Relaxed surfaces of Sn6SiO8 (F-43m)

Miller indices refer to the conventional cell with roughly a = 10.3 Å. A slab's termination, or an adsorbate's site, needn't be the most stable one. Unless it was free, the lattice is the bulk crystal's, which may come from another functional.

A (110) slab (16 O, 2 Si and 12 Sn atoms), relaxed in RPBE with the first 8 atoms held:
30
Lattice="7.5397 0 0 0 10.6627 0 0 0 21.6457" pbc="T T F"
O 3.77 7.028 10.308
O 0 9.554 10.505
Sn 1.798 0 10.736
Sn 5.742 0 10.736
Sn 1.972 5.331 10.91
Sn 5.568 5.331 10.91
O 3.77 4.223 11.14
O 0 1.697 11.338
Sn 1.932 10.276 7.274
Sn 5.608 10.276 7.274
O 0 9.381 7.408
O 3.77 7.312 7.487
O 1.531 1.045 8.876
O 6.009 1.045 8.876
Si 3.77 7.996 8.898
Sn 0 7.999 9.042
O 2.4 9.033 9.075
O 5.14 9.033 9.075
Sn 0 2.489 9.165
Sn 3.77 7.82 12.48
Sn 3.77 2.667 12.603
O 1.37 3.702 12.57
O 6.17 3.702 12.57
Si 0 2.665 12.748
O 2.239 6.376 12.77
O 5.3 6.376 12.77
O 0 1.98 14.159
O 3.77 4.05 14.238
Sn 1.838 4.945 14.372
Sn 5.702 4.945 14.372

A (110) slab (16 O, 2 Si and 12 Sn atoms), relaxed in RPBE with the first 17 atoms held:
30
Lattice="7.5397 0 0 0 10.6627 0 0 0 21.6457" pbc="T T F"
Sn 1.932 10.276 6.024
Sn 5.608 10.276 6.024
O 3.77 7.312 6.237
O 0 9.381 6.158
O 1.531 1.045 7.626
O 6.009 1.045 7.626
Si 3.77 7.996 7.648
Sn 0 7.999 7.792
O 2.4 9.033 7.825
O 5.14 9.033 7.825
Sn 0 2.489 7.915
O 3.77 7.028 9.058
O 0 9.554 9.255
Sn 1.798 0 9.486
Sn 5.742 0 9.486
Sn 1.972 5.331 9.66
Sn 5.568 5.331 9.66
O 3.77 4.204 9.858
O 0 1.822 9.999
Sn 3.77 7.847 11.209
Sn 3.77 2.69 11.376
O 1.366 3.731 11.366
O 6.173 3.731 11.366
Si 0 2.678 11.478
O 2.244 6.401 11.511
O 5.295 6.401 11.511
O 0 1.842 12.801
O 3.77 4.103 12.99
Sn 1.846 5.008 13.127
Sn 5.694 5.008 13.127

A (110) slab with H added as an adsorbate (1 H, 16 O, 2 Si and 12 Sn atoms, net moment 1 μB), relaxed in RPBE with the first 17 atoms held:
31
Lattice="7.5397 0 0 0 10.6627 0 0 0 21.6457" pbc="T T F"
Sn 1.932 10.276 6.024
Sn 5.608 10.276 6.024
O 3.77 7.312 6.237
O 0 9.381 6.158
O 1.531 1.045 7.626
O 6.009 1.045 7.626
Si 3.77 7.996 7.648
Sn 0 7.999 7.792
O 2.4 9.033 7.825
O 5.14 9.033 7.825
Sn 0 2.489 7.915
O 3.77 7.028 9.058
O 0 9.554 9.255
Sn 1.798 0 9.486
Sn 5.742 0 9.486
Sn 1.972 5.331 9.66
Sn 5.568 5.331 9.66
O 0.116 1.835 10.018
O 3.758 4.236 9.979
O 6.084 3.615 11.333
Sn 3.751 7.937 11.254
Si 7.504 2.782 11.386
O 2.16 6.513 11.426
O 5.351 6.533 11.413
O 1.229 3.838 11.531
Sn 3.997 2.878 11.63
O 7.498 1.651 12.618
O 3.729 4.409 13.112
Sn 1.788 5.328 13.16
H 7.407 1.999 13.516
Sn 5.241 5.914 13.474

A (110) slab with H added as an adsorbate (1 H, 16 O, 2 Si and 12 Sn atoms, net moment 1 μB), relaxed in RPBE with the first 17 atoms held:
31
Lattice="7.5397 0 0 0 10.6627 0 0 0 21.6457" pbc="T T F"
Sn 1.932 10.276 6.024
Sn 5.608 10.276 6.024
O 3.77 7.312 6.237
O 0 9.381 6.158
O 1.531 1.045 7.626
O 6.009 1.045 7.626
Si 3.77 7.996 7.648
Sn 0 7.999 7.792
O 2.4 9.033 7.825
O 5.14 9.033 7.825
Sn 0 2.489 7.915
O 3.77 7.028 9.058
O 0 9.554 9.255
Sn 1.798 0 9.486
Sn 5.742 0 9.486
Sn 1.972 5.331 9.66
Sn 5.568 5.331 9.66
O 0.115 1.836 10.025
O 3.759 4.237 9.986
O 6.075 3.61 11.33
Sn 3.747 7.932 11.261
Si 7.496 2.791 11.396
O 2.151 6.514 11.422
O 5.351 6.533 11.413
O 1.235 3.832 11.521
Sn 4 2.888 11.647
O 7.388 1.795 12.732
H 0.637 1.281 12.956
O 3.72 4.421 13.116
Sn 1.77 5.324 13.16
Sn 5.232 5.923 13.481

A (110) slab (24 O, 3 Si and 18 Sn atoms), relaxed in r2SCAN with the first 26 atoms held:
45
Lattice="7.3258 0 0 0 10.3602 0 0 0 25.1371" pbc="T T F"
Sn 1.887 9.855 6.025
Sn 5.439 9.855 6.025
O 3.663 7.294 6.199
O 0 8.991 6.26
O 1.46 0.944 7.567
O 5.866 0.944 7.567
Si 3.663 7.761 7.684
Sn 0 2.399 7.774
Sn 0 7.706 7.904
O 2.305 8.754 7.886
O 5.021 8.754 7.886
O 3.663 6.76 9.009
O 0 9.256 9.296
Sn 1.766 0 9.421
Sn 5.56 0 9.421
Sn 1.897 5.18 9.553
Sn 5.429 5.18 9.553
O 3.663 4.107 9.801
O 0 1.637 9.97
Si 0 2.59 11.319
Sn 3.663 2.683 11.319
O 1.348 3.544 11.319
O 5.977 3.544 11.319
O 2.145 6.253 11.319
O 5.18 6.253 11.319
Sn 3.663 7.677 11.319
O 0 1.74 12.727
O 3.663 4.078 12.842
Sn 1.798 0.106 13.1
Sn 5.528 0.106 13.1
Sn 1.896 5.135 13.095
Sn 5.43 5.135 13.095
O 0 9.385 13.11
O 3.663 6.643 13.7
Sn 0 7.755 14.373
O 2.283 8.748 14.505
O 5.043 8.748 14.505
Si 3.663 7.849 14.81
Sn 0 2.348 14.945
O 1.475 0.897 15.015
O 5.851 0.897 15.015
O 0 8.819 16.157
O 3.663 7.736 16.392
Sn 1.874 9.711 16.519
Sn 5.452 9.711 16.519

A (110) slab with CO added as an adsorbate (1 C, 25 O, 3 Si and 18 Sn atoms), relaxed in r2SCAN with the first 26 atoms held:
47
Lattice="7.3258 0 0 0 10.3602 0 0 0 25.1371" pbc="T T F"
Sn 1.887 9.855 6.025
Sn 5.439 9.855 6.025
O 3.663 7.294 6.199
O 0 8.991 6.26
O 1.46 0.944 7.567
O 5.866 0.944 7.567
Si 3.663 7.761 7.684
Sn 0 2.399 7.774
Sn 0 7.706 7.904
O 2.305 8.754 7.886
O 5.021 8.754 7.886
O 3.663 6.76 9.009
O 0 9.256 9.296
Sn 1.766 0 9.421
Sn 5.56 0 9.421
Sn 1.897 5.18 9.553
Sn 5.429 5.18 9.553
O 3.663 4.107 9.801
O 0 1.637 9.97
Si 0 2.59 11.319
Sn 3.663 2.683 11.319
O 1.348 3.544 11.319
O 5.977 3.544 11.319
O 2.145 6.253 11.319
O 5.18 6.253 11.319
Sn 3.663 7.677 11.319
O 7.289 1.77 12.751
O 3.659 4.06 12.845
Sn 1.695 0.054 12.918
O 7.116 9.446 12.983
Sn 5.405 0.239 13.114
Sn 1.911 5.128 13.104
Sn 5.435 5.118 13.126
O 2.095 8.444 13.701
O 3.72 6.504 13.894
Sn 0.008 7.763 14.16
Si 3.359 7.918 14.623
O 4.691 8.901 14.56
O 1.567 0.637 14.953
O 5.914 0.946 15.049
Sn 0.207 2.247 14.955
O 7.248 8.809 15.977
O 2.794 8.023 16.131
Sn 5.436 9.767 16.407
Sn 1.665 9.702 16.714
C 5.067 6.189 16.887
O 4.657 5.361 17.532

A (110) slab (24 O, 3 Si and 18 Sn atoms), relaxed in r2SCAN with the first 26 atoms held:
45
Lattice="7.3258 0 0 0 10.3602 0 0 0 25.1371" pbc="T T F"
Sn 1.887 9.855 6.025
Sn 5.439 9.855 6.025
O 3.663 7.294 6.199
O 0 8.991 6.26
O 1.46 0.944 7.567
O 5.866 0.944 7.567
Si 3.663 7.761 7.684
Sn 0 2.399 7.774
Sn 0 7.706 7.904
O 2.305 8.754 7.886
O 5.021 8.754 7.886
O 3.663 6.76 9.009
O 0 9.256 9.296
Sn 1.766 0 9.421
Sn 5.56 0 9.421
Sn 1.897 5.18 9.553
Sn 5.429 5.18 9.553
O 3.663 4.107 9.801
O 0 1.637 9.97
Si 0 2.59 11.319
Sn 3.663 2.683 11.319
O 1.348 3.544 11.319
O 5.977 3.544 11.319
O 2.145 6.253 11.319
O 5.18 6.253 11.319
Sn 3.663 7.677 11.319
O 7.289 1.768 12.749
O 3.658 4.06 12.845
Sn 1.695 0.05 12.926
O 7.115 9.443 12.983
Sn 5.405 0.237 13.104
Sn 1.913 5.132 13.107
Sn 5.434 5.116 13.126
O 2.083 8.438 13.712
O 3.72 6.508 13.902
Sn 0 7.762 14.161
Si 3.353 7.919 14.632
O 4.684 8.904 14.562
O 1.554 0.626 14.962
O 5.908 0.954 15.038
Sn 0.208 2.247 14.953
O 7.219 8.795 15.987
O 2.799 8.035 16.142
Sn 5.419 9.793 16.402
Sn 1.644 9.689 16.727
